Relaxed surfaces of AcNiBC (P4/nmm)

Miller indices refer to the conventional cell with roughly a = 3.9 Å, c = 7.7 Å. A slab's termination, or an adsorbate's site, needn't be the most stable one. Unless it was free, the lattice is the bulk crystal's, which may come from another functional.

A (001) slab with H added as an adsorbate (Ac4B4C4HNi4), relaxed in RPBE with the first 10 atoms held:
17
Lattice="3.9737 3.9737 0 -3.9737 3.9737 0 0 0 20.813" pbc="T T F"
Ac 0.993 0.993 6.674
C -0.993 2.98 6.719
C 2.98 2.98 6.719
Ac 0.993 4.967 6.674
B -0.993 2.98 8.206
B 2.98 2.98 8.206
Ni -0.993 0.993 9.157
Ni -2.98 2.98 9.157
Ni 0.993 2.98 9.157
Ni -0.993 4.967 9.157
B 0.993 4.955 10.077
B 0.993 1.029 10.216
Ac -1.019 2.959 11.526
Ac -0.968 6.933 11.526
C 0.993 4.902 11.558
C -2.98 4.853 11.751
H 0.993 1.567 12.635
